Relaxed point defects in LaHf3N5 (Cmcm)

Each is one defect in a periodic cell, named by the atoms that it adds and removes. Nearby atoms may have rearranged, and its site needn't be the most stable one. Unless it was free, the lattice is the bulk crystal's, which may come from another functional.

One interstitial N atom (Hf30La10N51, charge -1), loosely relaxed in r2SCAN:
91
Lattice="-8.0701 -5.3581 0 8.0701 -5.3581 0 0 0 13.7055" pbc="T T T"
Hf 4.846 -5.361 0.001
N 1.647 -9.296 0.618
N -1.603 -9.296 0.703
N 3.218 -3.955 0.671
N -3.238 -3.913 0.655
N 0.006 -3.935 0.659
Hf 0.015 -7.853 1.437
Hf 3.239 -7.877 1.529
Hf -3.223 -7.841 1.523
Hf -1.609 -2.496 1.542
Hf 1.606 -2.546 1.512
N -4.848 -6.519 1.776
N 1.616 -6.5 1.81
N 4.857 -6.485 1.824
N -1.721 -6.387 1.756
N 0.009 -1.151 1.809
N 0.384 -8.922 3.437
N -0.539 -7.917 3.416
La -6.362 -5.297 3.424
La -0.024 -5.214 3.419
La -3.224 -5.11 3.427
La 3.24 -5.125 3.422
La 6.485 -5.036 3.422
N -4.768 -3.288 3.424
N -1.598 -3.318 3.424
N 1.597 -3.313 3.425
N 4.754 -3.278 3.426
N 1.614 -6.499 5.036
N 4.854 -6.484 5.023
N 0.008 -1.152 5.04
N -4.85 -6.519 5.075
N -1.719 -6.39 5.096
Hf 3.235 -7.878 5.32
Hf -3.226 -7.84 5.331
Hf -1.611 -2.495 5.307
Hf 1.604 -2.546 5.339
Hf 0.008 -7.85 5.401
N -1.605 -9.296 6.142
N 1.65 -9.298 6.236
N 3.218 -3.955 6.175
N -3.237 -3.913 6.196
N 0.004 -3.934 6.191
Hf 4.844 -5.363 6.848
Hf -8.056 -5.366 6.854
Hf -4.846 -5.35 6.873
Hf 1.627 -5.365 6.86
Hf -1.615 -5.344 6.867
N -0.007 -6.797 7.515
N -3.234 -6.784 7.593
N 3.231 -6.773 7.552
N -1.611 -1.418 7.552
N 1.612 -1.425 7.569
Hf -1.616 -8.217 8.383
Hf 1.629 -8.234 8.38
Hf -3.218 -2.851 8.377
Hf 0.001 -2.857 8.373
Hf 3.233 -2.858 8.373
N 0 -9.585 8.68
N -4.833 -4.224 8.705
N -1.619 -4.207 8.709
N 1.61 -4.235 8.684
N 4.852 -4.225 8.672
N -4.843 -7.43 10.277
N -1.595 -7.412 10.277
N 1.612 -7.401 10.278
N 4.844 -7.393 10.279
La -6.456 -5.626 10.278
La -3.229 -5.608 10.281
La 0.005 -5.59 10.275
La 3.23 -5.605 10.274
La 6.461 -5.609 10.274
N 0.004 -2.054 10.278
N -1.616 -4.207 11.847
N -0.001 -9.587 11.873
N -4.835 -4.225 11.852
N 1.612 -4.236 11.87
N 4.852 -4.227 11.881
Hf -1.617 -8.217 12.169
Hf 1.629 -8.235 12.172
Hf -3.217 -2.855 12.179
Hf 0.003 -2.86 12.18
Hf 3.236 -2.855 12.181
N -3.233 -6.784 12.965
N -0.009 -6.8 13.043
N 3.232 -6.772 12.999
N -1.61 -1.418 13.002
N 1.613 -1.426 12.987
Hf 1.631 -5.364 13.693
Hf -4.844 -5.35 13.684
Hf -1.613 -5.346 13.689
Hf 0.014 -0.013 13.697

One interstitial N atom (Hf30La10N51, charge +2, atomic moments summing to 0.7 μB), loosely relaxed in r2SCAN:
91
Lattice="-8.0701 -5.3581 0 8.0701 -5.3581 0 0 0 13.7055" pbc="T T T"
N -1.603 -9.285 0.653
N 1.606 -9.285 0.652
N -3.224 -3.951 0.684
N 3.228 -3.951 0.684
N 0.002 -3.938 0.686
Hf -0.001 -7.752 1.21
Hf -3.219 -7.888 1.521
Hf 3.218 -7.887 1.522
Hf -1.611 -2.527 1.487
Hf 1.609 -2.526 1.487
N -4.844 -6.51 1.824
N -1.64 -6.494 1.771
N 1.643 -6.494 1.77
N 4.846 -6.51 1.824
N 0 -1.143 1.816
N -0.002 -8.799 3.424
N 0.002 -7.601 3.425
La -6.4 -5.291 3.419
La 6.4 -5.293 3.421
La -3.207 -5.109 3.425
La 0 -5.103 3.429
La 3.204 -5.105 3.427
N -4.913 -3.348 3.424
N -1.621 -3.289 3.422
N 1.616 -3.287 3.422
N 4.913 -3.348 3.424
N -4.847 -6.511 5.023
N 4.849 -6.511 5.022
N 0.001 -1.145 5.029
N -1.642 -6.498 5.078
N 1.644 -6.497 5.08
Hf -3.222 -7.888 5.329
Hf 3.22 -7.887 5.327
Hf -1.609 -2.529 5.358
Hf 1.608 -2.53 5.359
Hf -0.001 -7.752 5.641
N -1.603 -9.287 6.19
N 1.607 -9.287 6.19
N -3.223 -3.951 6.165
N 3.227 -3.952 6.164
N 0.002 -3.94 6.166
Hf -4.851 -5.386 6.862
Hf 4.851 -5.387 6.864
Hf -1.66 -5.335 6.876
Hf 1.661 -5.334 6.877
Hf 0.001 -0.006 6.858
N 0 -6.801 7.531
N -1.616 -1.436 7.538
N 1.615 -1.436 7.538
N -3.246 -6.785 7.562
N 3.244 -6.784 7.562
Hf 1.638 -8.25 8.415
Hf -1.635 -8.25 8.414
Hf -3.23 -2.865 8.38
Hf 0.001 -2.868 8.374
Hf 3.233 -2.865 8.38
N 0 -9.596 8.69
N -4.841 -4.24 8.679
N -1.612 -4.24 8.685
N 1.612 -4.239 8.686
N 4.843 -4.239 8.679
N -4.839 -7.434 10.276
N -1.606 -7.395 10.273
N 1.611 -7.395 10.273
N 4.845 -7.435 10.276
La -6.464 -5.648 10.273
La -3.241 -5.614 10.285
La -0.002 -5.594 10.29
La 3.241 -5.614 10.282
La 6.463 -5.65 10.272
N 0.004 -2.083 10.278
N -0.001 -9.596 11.861
N -4.848 -4.237 11.874
N -1.615 -4.235 11.871
N 1.617 -4.235 11.87
N 4.848 -4.238 11.873
Hf -1.634 -8.242 12.135
Hf 1.635 -8.242 12.135
Hf -3.234 -2.865 12.173
Hf 0.002 -2.871 12.181
Hf 3.237 -2.863 12.172
N -3.245 -6.785 12.996
N -0.001 -6.801 13.029
N 3.244 -6.784 12.995
N -1.617 -1.435 13.011
N 1.615 -1.435 13.011
Hf -4.85 -5.386 13.689
Hf 4.851 -5.387 13.688
Hf -1.661 -5.335 13.675
Hf 1.661 -5.335 13.675
Hf 0.001 -0.006 13.694

One interstitial N atom (Hf30La10N51, charge +4, atomic moments summing to 0.8 μB), loosely relaxed in r2SCAN:
91
Lattice="-8.0701 -5.3581 0 8.0701 -5.3581 0 0 0 13.7055" pbc="T T T"
N 1.614 -9.282 0.545
N -1.592 -9.28 0.706
N -3.253 -3.923 0.705
N 0 -3.929 0.673
N 3.224 -3.929 0.674
Hf -0.011 -7.753 1.249
Hf 3.221 -7.752 1.251
Hf 1.607 -2.558 1.443
Hf -3.224 -7.861 1.515
Hf -1.633 -2.503 1.517
N -4.84 -6.501 1.82
N -1.594 -6.499 1.835
N 4.816 -6.499 1.835
N 1.612 -6.411 1.767
N -0.01 -1.142 1.822
N 1.614 -8.408 2.994
La -3.274 -5.09 3.41
La 0.004 -5.117 3.434
La 3.216 -5.114 3.435
La 6.493 -5.09 3.413
N -1.682 -3.348 3.415
N 4.9 -3.345 3.414
N 1.607 -3.234 3.424
N 0.431 -8.537 3.451
N 2.794 -8.537 3.457
La -6.459 -5.601 3.474
N -4.839 -6.523 5.033
N -1.598 -6.509 5.002
N 4.821 -6.509 5.003
N -0.009 -1.164 5.032
N 1.611 -6.512 5.078
Hf -3.213 -7.869 5.319
Hf -1.639 -2.511 5.319
Hf 1.61 -2.598 5.413
Hf -0.005 -7.775 5.597
Hf 3.223 -7.773 5.599
N -1.604 -9.308 6.132
N -3.242 -3.949 6.133
N 1.612 -9.292 6.23
N 0.007 -3.957 6.16
N 3.218 -3.957 6.159
Hf -1.667 -5.341 6.847
Hf 4.888 -5.342 6.848
Hf -4.859 -5.386 6.867
Hf 1.611 -5.339 6.891
Hf 0.01 -0.029 6.866
N -3.232 -6.795 7.53
N -0.015 -6.817 7.512
N 3.234 -6.816 7.515
N -1.618 -1.438 7.531
N 1.61 -1.449 7.542
Hf 1.61 -8.273 8.44
Hf -1.636 -8.225 8.411
Hf -3.213 -2.868 8.411
Hf -0.008 -2.873 8.377
Hf 3.232 -2.871 8.378
N -0.013 -9.601 8.682
N -4.838 -4.243 8.683
N -1.623 -4.245 8.658
N 1.612 -4.25 8.687
N 4.846 -4.245 8.659
N -4.834 -7.444 10.274
N -1.612 -7.404 10.273
N 1.613 -7.375 10.276
N 4.838 -7.407 10.273
La -6.46 -5.673 10.27
La -3.249 -5.615 10.268
La -0.012 -5.589 10.276
La 3.232 -5.591 10.278
La 6.467 -5.617 10.272
N -0.01 -2.087 10.274
N -0.017 -9.598 11.852
N -4.833 -4.239 11.851
N -1.627 -4.237 11.887
N 1.61 -4.235 11.861
N 4.848 -4.236 11.886
Hf 1.61 -8.278 12.122
Hf -1.632 -8.223 12.138
Hf -3.217 -2.865 12.14
Hf -0.013 -2.864 12.177
Hf 3.234 -2.864 12.176
N -3.237 -6.78 13.012
N -0.024 -6.8 13.039
N 3.242 -6.799 13.04
N -1.615 -1.422 13.015
N 1.609 -1.436 13.004
Hf -4.865 -5.371 13.678
Hf -1.668 -5.333 13.693
Hf 1.61 -5.307 13.656
Hf 4.885 -5.334 13.692
Hf 0.015 -0.014 13.678

One interstitial La atom (Hf30La11N50, charge +3), loosely relaxed in r2SCAN:
91
Lattice="-8.0701 -5.3581 0 8.0701 -5.3581 0 0 0 13.7055" pbc="T T T"
Hf 1.64 -5.343 0.032
Hf 4.814 -5.34 0.034
Hf -1.512 -5.357 0.059
Hf 7.963 -5.357 0.058
Hf -4.843 -5.1 0.198
N -1.668 -9.268 0.75
N 0.052 -3.909 0.747
N 1.624 -9.244 0.773
N -3.238 -3.887 0.773
N 3.226 -4.033 0.853
Hf -3.131 -7.854 1.648
Hf 0.013 -7.829 1.587
Hf 3.226 -7.751 1.617
Hf -1.632 -2.471 1.587
Hf 1.512 -2.494 1.645
N -4.843 -6.552 1.727
N -1.578 -6.464 1.917
N 1.609 -6.459 1.874
N 4.844 -6.459 1.873
N -0.04 -1.106 1.918
N 0.008 -8.647 3.477
La -6.458 -5.057 3.453
La -3.229 -5.057 3.454
La 0.003 -5.111 3.479
La 3.226 -5.051 3.453
La 6.452 -5.11 3.476
N -4.846 -3.266 3.478
N -1.63 -3.29 3.476
N 1.585 -3.302 3.479
N 4.862 -3.301 3.48
N -4.844 -6.455 5.02
N -1.591 -6.464 5.043
N -0.027 -1.106 5.043
N 1.617 -6.452 5.094
N 4.836 -6.453 5.094
Hf -3.181 -7.804 5.315
Hf 3.226 -7.775 5.342
Hf 1.563 -2.448 5.314
Hf 0.002 -7.841 5.357
Hf -1.619 -2.484 5.356
N -1.642 -9.276 6.203
N 1.599 -9.264 6.191
N -3.215 -3.905 6.192
N 0.026 -3.916 6.206
N 3.227 -3.885 6.182
Hf -4.842 -5.218 6.773
Hf -1.556 -5.348 6.868
Hf 1.614 -5.346 6.91
Hf 4.839 -5.344 6.906
Hf 8.009 -5.35 6.868
N -3.194 -6.75 7.485
N 1.575 -1.393 7.485
N 0.009 -6.758 7.579
N 3.225 -6.778 7.609
N -1.629 -1.399 7.58
Hf 3.224 -2.641 7.928
Hf 1.554 -8.288 8.295
Hf -3.168 -2.927 8.296
Hf -1.648 -8.176 8.431
Hf 0.032 -2.819 8.433
N -4.843 -4.211 8.639
N -0.071 -9.585 8.684
N -1.547 -4.228 8.686
N 1.747 -4.155 8.774
N 4.705 -4.156 8.773
N -4.84 -7.198 10.06
N 1.508 -7.697 10.319
N -1.609 -7.364 10.294
La 3.226 -6.352 10.316
La 0.067 -5.601 10.325
La 6.391 -5.603 10.321
La -6.504 -5.474 10.316
La -3.179 -5.473 10.319
N -3.122 -2.337 10.32
N -0.004 -2.006 10.297
Hf 3.24 -3.716 10.373
N 4.814 -4.25 11.823
N 1.645 -4.249 11.822
N -0.037 -9.599 11.951
N -4.845 -4.298 11.989
N -1.577 -4.24 11.951
Hf -1.606 -8.161 12.194
Hf -0.008 -2.807 12.197
Hf 1.543 -8.276 12.341
Hf -3.156 -2.917 12.341
La 3.228 -2.447 12.749
N 3.225 -6.811 13.034
N 0.06 -6.792 13.073
N -2.892 -6.704 13.054
N -1.679 -1.432 13.071
N 1.277 -1.352 13.067

One interstitial Hf atom (Hf31La10N50, charge +4), loosely relaxed in r2SCAN:
91
Lattice="-8.0701 -5.3581 0 8.0701 -5.3581 0 0 0 13.7055" pbc="T T T"
N 3.228 -3.943 0.595
N -1.597 -9.294 0.656
N 1.621 -9.311 0.683
N -3.235 -3.952 0.683
N -0.019 -3.935 0.657
Hf -3.054 -7.858 1.204
Hf 1.436 -2.504 1.204
Hf 3.225 -7.903 1.458
Hf 0.045 -7.843 1.491
Hf -1.664 -2.484 1.489
N -4.841 -6.504 1.755
N -1.585 -6.5 1.77
N 1.631 -6.499 1.797
N 4.822 -6.499 1.797
N -0.029 -1.141 1.771
N -0.005 -8.636 3.411
La 3.224 -5.392 3.418
La 0.01 -5.109 3.41
La 6.434 -5.112 3.41
La -6.541 -4.997 3.409
La -3.153 -4.989 3.41
N -4.847 -3.274 3.412
N -1.617 -3.274 3.412
N 1.602 -3.309 3.424
N 4.854 -3.301 3.424
Hf 3.226 -2.229 3.409
N 1.632 -6.5 5.028
N 4.822 -6.499 5.028
N -4.841 -6.505 5.061
N -1.581 -6.5 5.051
N -0.032 -1.142 5.05
Hf 0.049 -7.844 5.334
Hf -1.667 -2.485 5.337
Hf 3.225 -7.909 5.369
Hf -3.049 -7.865 5.606
Hf 1.431 -2.51 5.608
N 1.622 -9.313 6.14
N -3.236 -3.954 6.14
N -1.596 -9.296 6.166
N 3.228 -3.952 6.233
N -0.02 -3.938 6.165
Hf -1.574 -5.352 6.866
Hf 1.647 -5.395 6.886
Hf 4.807 -5.393 6.885
Hf 8.029 -5.352 6.865
Hf -4.843 -5.343 6.884
N -3.214 -6.81 7.501
N 0.019 -6.791 7.548
N 3.226 -6.796 7.545
N 1.597 -1.453 7.501
N -1.637 -1.434 7.547
Hf -1.585 -8.234 8.421
Hf 1.611 -8.231 8.376
Hf -3.227 -2.872 8.376
Hf -0.032 -2.875 8.422
Hf 3.227 -2.907 8.4
N 0 -9.597 8.672
N -4.842 -4.25 8.664
N -1.615 -4.239 8.673
N 1.601 -4.236 8.684
N 4.853 -4.236 8.685
N -4.84 -7.391 10.263
N -1.614 -7.392 10.263
N 1.619 -7.446 10.264
N 4.839 -7.445 10.265
La -6.455 -5.6 10.266
La -3.231 -5.599 10.266
La 0.019 -5.627 10.263
La 3.226 -5.649 10.264
La 6.434 -5.626 10.264
N 0.002 -2.032 10.263
N 1.602 -4.235 11.846
N 4.851 -4.236 11.845
N -0.001 -9.595 11.857
N -4.842 -4.247 11.863
N -1.615 -4.237 11.856
Hf -1.586 -8.232 12.105
Hf -0.031 -2.873 12.104
Hf 3.227 -2.905 12.123
Hf 1.61 -8.229 12.153
Hf -3.227 -2.869 12.153
N -3.211 -6.81 13.027
N 0.021 -6.789 12.981
N 3.225 -6.793 12.986
N 1.594 -1.454 13.027
N -1.638 -1.431 12.982
Hf 1.645 -5.394 13.645
Hf 4.808 -5.391 13.647
Hf -4.844 -5.33 13.646
Hf -1.573 -5.348 13.662
Hf 8.027 -5.349 13.663

N in place of one La atom (Hf30La9N51, charge +2), loosely relaxed in r2SCAN:
90
Lattice="-8.0701 -5.3581 0 8.0701 -5.3581 0 0 0 13.7055" pbc="T T T"
Hf 0.002 -10.57 0.043
N 0.003 -3.885 0.539
N -1.629 -9.313 0.688
N 1.634 -9.313 0.688
N -3.189 -3.963 0.672
N 3.194 -3.963 0.669
Hf -1.608 -2.4 1.168
Hf 1.61 -2.399 1.169
Hf -3.258 -7.931 1.53
Hf 3.258 -7.929 1.527
Hf 0 -7.739 1.64
N -4.872 -6.543 1.819
N -1.699 -6.535 1.782
N 1.7 -6.535 1.78
N 4.877 -6.543 1.818
N 0.002 -1.175 1.788
N -0.001 -8.729 3.424
La -2.991 -5.241 3.427
La 2.994 -5.245 3.423
La -6.404 -5.143 3.426
La 6.407 -5.147 3.423
N 0.005 -3.544 3.422
N -4.727 -3.39 3.423
N -1.164 -3.404 3.424
N 1.173 -3.396 3.424
N 4.725 -3.394 3.424
N -4.872 -6.545 5.028
N 4.875 -6.543 5.029
N -1.698 -6.536 5.066
N 1.701 -6.535 5.067
N 0 -1.176 5.061
Hf 0.001 -7.739 5.209
Hf -3.257 -7.93 5.318
Hf 3.258 -7.932 5.319
Hf -1.61 -2.401 5.679
Hf 1.61 -2.399 5.678
N -1.629 -9.313 6.159
N 1.634 -9.313 6.161
N -3.19 -3.963 6.178
N 3.194 -3.964 6.175
N 0.003 -3.885 6.308
Hf 0.002 -10.571 6.805
Hf -4.778 -5.362 6.865
Hf -1.591 -5.374 6.859
Hf 1.592 -5.373 6.86
Hf 4.779 -5.36 6.864
N 0 -6.779 7.537
N -1.646 -1.456 7.534
N 1.648 -1.455 7.534
N -3.228 -6.791 7.582
N 3.23 -6.791 7.581
Hf -1.62 -8.218 8.344
Hf 1.626 -8.217 8.345
Hf -3.243 -2.879 8.43
Hf 3.246 -2.882 8.429
Hf 0.002 -2.905 8.452
N 0.003 -9.6 8.658
N -4.834 -4.25 8.672
N -1.615 -4.248 8.717
N 1.616 -4.249 8.718
N 4.838 -4.249 8.671
N -1.609 -7.486 10.276
N 1.617 -7.485 10.277
N -4.856 -7.395 10.275
N 4.864 -7.393 10.276
La -3.205 -5.655 10.278
La 0.001 -5.689 10.28
La 3.208 -5.655 10.277
La -6.451 -5.56 10.28
La 6.452 -5.559 10.277
N 0.003 -1.975 10.276
N -1.615 -4.247 11.835
N 1.618 -4.247 11.835
N 0.001 -9.598 11.896
N -4.835 -4.248 11.88
N 4.838 -4.248 11.881
Hf -3.243 -2.88 12.123
Hf 0.002 -2.904 12.099
Hf 3.247 -2.879 12.123
Hf -1.621 -8.216 12.208
Hf 1.625 -8.217 12.208
N -3.228 -6.792 12.974
N 0 -6.78 13.018
N 3.229 -6.791 12.971
N -1.646 -1.456 13.018
N 1.648 -1.456 13.021
Hf -4.777 -5.361 13.685
Hf -1.59 -5.374 13.691
Hf 1.592 -5.374 13.691
Hf 4.779 -5.361 13.687

N in place of one La atom (Hf30La9N51, charge -2), loosely relaxed in r2SCAN:
90
Lattice="-8.0701 -5.3581 0 8.0701 -5.3581 0 0 0 13.7055" pbc="T T T"
Hf 4.849 -5.356 0.016
N -0.018 -3.847 0.543
N -1.641 -9.319 0.685
N 1.658 -9.312 0.685
N -3.217 -3.929 0.712
N 3.227 -3.931 0.711
Hf 3.352 -7.972 1.53
Hf -1.55 -2.51 1.524
Hf 1.597 -2.514 1.532
Hf 0.002 -8.083 1.62
Hf -3.271 -7.924 1.568
N -4.794 -6.508 1.795
N 4.804 -6.51 1.794
N -1.339 -6.387 1.833
N 0.013 -1.118 1.794
N 1.151 -6.238 1.862
N -0.075 -6.272 2.651
N 0.004 -8.941 3.435
N -4.795 -3.351 3.416
N 4.805 -3.36 3.423
N -1.646 -3.107 3.441
N 1.658 -3.119 3.441
La -6.332 -5.235 3.458
La 6.348 -5.243 3.457
La -2.836 -5.064 3.476
La 2.857 -5.074 3.461
Hf -0.002 -7.71 5.092
N -4.829 -6.503 5.08
N -1.7 -6.539 5.109
N 1.693 -6.534 5.092
N 4.83 -6.501 5.078
N 0.002 -1.121 5.073
Hf -3.262 -7.887 5.319
Hf 3.26 -7.887 5.314
Hf -1.585 -2.503 5.372
Hf 1.586 -2.505 5.367
N -1.64 -9.304 6.179
N 1.646 -9.302 6.179
N -3.18 -3.946 6.18
N 3.183 -3.95 6.177
N 0.001 -3.892 6.298
Hf 0 -10.622 6.81
Hf -4.842 -5.37 6.865
Hf 4.838 -5.369 6.864
Hf -1.597 -5.348 6.873
Hf 1.593 -5.348 6.87
N 0 -6.76 7.547
N -3.242 -6.776 7.607
N 3.238 -6.775 7.598
N -1.628 -1.405 7.586
N 1.629 -1.403 7.59
Hf -1.619 -8.21 8.339
Hf 1.625 -8.205 8.344
Hf -3.224 -2.844 8.385
Hf 0 -2.836 8.376
Hf 3.226 -2.849 8.384
N 0.003 -9.559 8.673
N -4.831 -4.211 8.689
N -1.623 -4.223 8.717
N 1.618 -4.225 8.715
N 4.833 -4.212 8.688
N -4.837 -7.406 10.295
N -1.621 -7.424 10.266
N 1.631 -7.421 10.272
N 4.838 -7.392 10.294
La -6.453 -5.587 10.272
La -3.225 -5.599 10.256
La 0.002 -5.623 10.278
La 3.223 -5.588 10.252
La 6.457 -5.584 10.268
N 0.002 -2.003 10.279
N 0.002 -9.571 11.877
N -4.822 -4.216 11.88
N -1.629 -4.203 11.853
N 1.622 -4.206 11.874
N 4.827 -4.219 11.882
Hf -1.603 -8.201 12.171
Hf 1.61 -8.204 12.179
Hf -3.223 -2.843 12.168
Hf 0.004 -2.833 12.185
Hf 3.23 -2.849 12.176
N -0.003 -6.745 12.878
N -1.62 -1.399 12.983
N 1.627 -1.401 12.982
N -3.173 -6.773 13.054
N 3.17 -6.784 13.076
Hf -1.584 -5.34 13.625
Hf -4.847 -5.378 13.701
Hf 1.592 -5.347 13.658
Hf 0.002 -0.003 13.688

N in place of one La atom (Hf30La9N51, charge -1, atomic moments summing to 0.7 μB), loosely relaxed in r2SCAN:
90
Lattice="-8.0701 -5.3581 0 8.0701 -5.3581 0 0 0 13.7055" pbc="T T T"
Hf 4.823 -5.365 0.027
N -0.031 -3.853 0.527
N -1.611 -9.311 0.694
N 1.643 -9.282 0.698
N -3.191 -3.944 0.713
N 3.213 -3.95 0.723
Hf 3.435 -8.021 1.512
Hf -1.517 -2.508 1.534
Hf 0.009 -8.085 1.57
Hf -3.264 -7.913 1.586
Hf 1.616 -2.509 1.55
N -4.796 -6.511 1.796
N -1.419 -6.474 1.801
N 4.824 -6.517 1.802
N 0.026 -1.112 1.795
N 0.949 -6.131 1.918
N -0.249 -6.059 2.579
N 0.012 -8.818 3.423
N 4.808 -3.366 3.425
N -4.777 -3.349 3.414
N -1.627 -3.111 3.442
N 1.664 -3.142 3.441
La -6.331 -5.196 3.454
La 6.373 -5.217 3.461
La -2.801 -5.072 3.503
La 2.872 -5.089 3.48
N -1.683 -6.56 5.129
N -4.825 -6.499 5.069
N 1.682 -6.548 5.093
N 4.839 -6.496 5.067
N 0.012 -1.114 5.064
Hf 0.004 -7.758 5.211
Hf -3.262 -7.888 5.324
Hf 3.269 -7.882 5.318
Hf -1.576 -2.498 5.37
Hf 1.592 -2.505 5.359
N -1.624 -9.311 6.183
N 1.643 -9.305 6.178
N 3.189 -3.954 6.174
N -3.173 -3.949 6.176
N 0.006 -3.893 6.296
Hf 0.007 -10.652 6.83
Hf -4.837 -5.373 6.862
Hf 4.845 -5.374 6.861
Hf -1.593 -5.348 6.873
Hf 1.6 -5.348 6.861
N -3.243 -6.781 7.608
N 0.007 -6.774 7.55
N 3.246 -6.781 7.594
N -1.62 -1.411 7.583
N 1.631 -1.408 7.586
Hf -1.616 -8.221 8.342
Hf 1.631 -8.214 8.35
Hf -3.22 -2.853 8.378
Hf 0.005 -2.853 8.371
Hf 3.23 -2.853 8.376
N 0.008 -9.569 8.683
N -4.826 -4.217 8.689
N -1.618 -4.23 8.719
N 1.623 -4.235 8.712
N 4.836 -4.221 8.687
La -3.229 -5.61 10.244
La 3.226 -5.586 10.246
N -4.84 -7.423 10.294
N -1.619 -7.428 10.268
N 1.639 -7.42 10.275
N 4.838 -7.39 10.288
La -6.45 -5.591 10.269
La 0.004 -5.637 10.266
La 6.461 -5.588 10.272
N 0.005 -2.01 10.277
N -1.639 -4.205 11.843
N 0.007 -9.569 11.877
N -4.823 -4.212 11.889
N 1.618 -4.218 11.887
N 4.832 -4.22 11.898
Hf -3.23 -2.837 12.149
Hf -1.6 -8.206 12.167
Hf 1.611 -8.2 12.183
Hf 3.241 -2.86 12.168
Hf 0.003 -2.835 12.168
N -0.002 -6.746 12.892
N -3.193 -6.766 13.035
N -1.614 -1.391 12.983
N 1.63 -1.391 12.978
N 3.174 -6.789 13.114
Hf -1.593 -5.323 13.59
Hf -4.848 -5.412 13.678
Hf 1.569 -5.323 13.657
Hf -0.011 -0.035 13.665

N in place of one Hf atom (Hf29La10N51, charge +1), loosely relaxed in r2SCAN:
90
Lattice="-8.0701 -5.3581 0 8.0701 -5.3581 0 0 0 13.7055" pbc="T T T"
Hf -4.814 -5.411 0.007
Hf 4.813 -5.413 0.007
Hf 0 -10.573 0.111
N -1.756 -9.447 0.683
N 1.758 -9.443 0.676
N -3.203 -3.99 0.748
N 0.003 -3.947 0.699
N 3.209 -3.994 0.751
Hf -3.154 -7.981 1.483
Hf 3.163 -7.986 1.483
Hf -1.646 -2.501 1.5
Hf 1.652 -2.5 1.499
N -4.771 -6.543 1.845
N 4.774 -6.543 1.847
N 0.002 -1.12 1.836
N -1.191 -6.731 1.854
N 1.187 -6.739 1.85
N 0 -7.309 2.271
N -0.002 -8.284 3.2
La -6.475 -5.079 3.355
La -3.231 -5.104 3.43
La 3.234 -5.099 3.438
La 6.48 -5.081 3.355
N -4.863 -3.339 3.423
N -1.638 -3.274 3.434
N 1.638 -3.273 3.434
N 4.864 -3.338 3.422
La 0.003 -4.959 3.503
N -4.832 -6.459 4.994
N -1.622 -6.455 5.012
N 1.625 -6.455 5.012
N 4.838 -6.46 4.995
N 0.004 -1.092 4.997
Hf -3.227 -7.853 5.317
Hf 3.227 -7.85 5.316
Hf -1.618 -2.451 5.327
Hf 1.621 -2.453 5.328
Hf -0.001 -7.757 5.419
N -1.589 -9.261 6.116
N 1.596 -9.263 6.115
N -3.232 -3.914 6.149
N 0.003 -3.906 6.144
N 3.24 -3.914 6.15
Hf 0.002 -10.686 6.833
Hf -4.844 -5.347 6.838
Hf -1.629 -5.319 6.844
Hf 1.632 -5.318 6.845
Hf 4.848 -5.35 6.84
N -3.236 -6.756 7.526
N 0.002 -6.788 7.455
N 3.237 -6.755 7.529
N -1.616 -1.402 7.521
N 1.619 -1.402 7.52
Hf -1.618 -8.207 8.385
Hf 1.622 -8.208 8.385
Hf -3.227 -2.837 8.369
Hf 0.003 -2.84 8.384
Hf 3.233 -2.835 8.372
N 0.001 -9.569 8.666
N -4.844 -4.208 8.65
N -1.611 -4.208 8.665
N 1.617 -4.208 8.667
N 4.848 -4.208 8.652
La -3.22 -5.607 10.239
La 3.224 -5.61 10.243
N -4.833 -7.415 10.285
N -1.627 -7.437 10.281
N 1.635 -7.438 10.281
N 4.841 -7.416 10.283
La -6.45 -5.596 10.298
La 0.002 -5.606 10.338
La 6.454 -5.599 10.301
N 0.005 -2.053 10.299
N 0 -9.581 11.929
N -4.808 -4.265 11.865
N 4.814 -4.264 11.866
N -1.617 -4.247 11.897
N 1.62 -4.248 11.9
Hf -1.605 -8.22 12.208
Hf 1.61 -8.223 12.212
Hf -3.222 -2.886 12.17
Hf 3.226 -2.89 12.17
Hf 0.002 -2.786 12.227
N 0.002 -6.67 12.801
N -1.637 -1.482 13.027
N 1.643 -1.482 13.028
N -3.133 -6.845 13.115
N 3.135 -6.847 13.117
Hf -1.544 -5.384 13.633
Hf 1.543 -5.383 13.637
